Relaxed structures from a DFT study of the 180° domain wall on (010) in polar orthorhombic (Pca21) Zr0.75Hf0.25O2

They can include metastable forms and reference structures, such as a clean host or a free molecule. Learned potentials proposed many of the starting structures, and made any amorphous part.

The unit cell (1 Hf, 8 O and 3 Zr atoms), relaxed in r2SCAN+rVV10:
12
Lattice="5.2611 0 0 0 5.0497 0 0 0 5.0726" pbc="T T T"
O 4.563 3.444 0.68
O 1.923 4.147 0.685
O 3.863 1.063 1.246
O 1.222 1.454 1.252
Zr 2.47 0.087 2.526
Zr 5.102 2.442 2.526
O 3.315 3.416 3.21
O 0.689 4.146 3.239
O 4.045 1.059 3.791
O 1.406 1.451 3.795
Hf 0.171 0.095 5.06
Zr 2.798 2.443 5.065

The unit cell (1 Hf, 8 O and 3 Zr atoms), relaxed in LDA:
12
Lattice="5.2054 0 0 0 5.0062 0 0 0 5.0219" pbc="T T T"
O 4.517 3.408 0.674
O 1.905 4.117 0.679
O 3.832 1.049 1.229
O 1.22 1.448 1.234
Zr 2.44 0.089 2.505
Zr 5.044 2.417 2.505
O 3.279 3.381 3.179
O 0.681 4.117 3.205
O 3.991 1.044 3.748
O 1.381 1.446 3.751
Hf 0.171 0.097 5.014
Zr 2.771 2.418 5.018

The unit cell (1 Hf, 8 O and 3 Zr atoms), relaxed in HSE06:
12
Lattice="5.2618 0 0 0 5.0513 0 0 0 5.0776" pbc="T T T"
O 4.546 3.459 0.706
O 1.91 4.127 0.709
O 3.843 1.08 1.239
O 1.207 1.442 1.246
Zr 2.471 0.083 2.515
Zr 5.101 2.447 2.514
O 3.334 3.443 3.24
O 0.707 4.125 3.258
O 4.06 1.079 3.783
O 1.425 1.436 3.788
Hf 0.17 0.089 5.052
Zr 2.797 2.447 5.057

The unit cell (1 Hf, 8 O and 3 Zr atoms), relaxed in r2SCAN:
12
Lattice="5.2758 0 0 0 5.0613 0 0 0 5.0874" pbc="T T T"
O 4.567 3.464 0.694
O 1.919 4.145 0.699
O 3.862 1.075 1.244
O 1.213 1.45 1.25
Zr 2.478 0.085 2.527
Zr 5.117 2.45 2.526
O 3.333 3.437 3.232
O 0.7 4.143 3.26
O 4.069 1.07 3.796
O 1.423 1.445 3.8
Hf 0.171 0.092 5.068
Zr 2.805 2.451 5.074

The unit cell (1 Hf, 8 O and 3 Zr atoms), relaxed in PBEsol:
12
Lattice="5.2493 0 0 0 5.0419 0 0 0 5.0629" pbc="T T T"
O 4.55 3.438 0.686
O 1.917 4.138 0.69
O 3.852 1.062 1.237
O 1.219 1.453 1.244
Zr 2.462 0.088 2.522
Zr 5.087 2.437 2.521
O 3.312 3.416 3.212
O 0.691 4.137 3.235
O 4.035 1.059 3.776
O 1.404 1.449 3.78
Hf 0.172 0.095 5.051
Zr 2.794 2.438 5.056
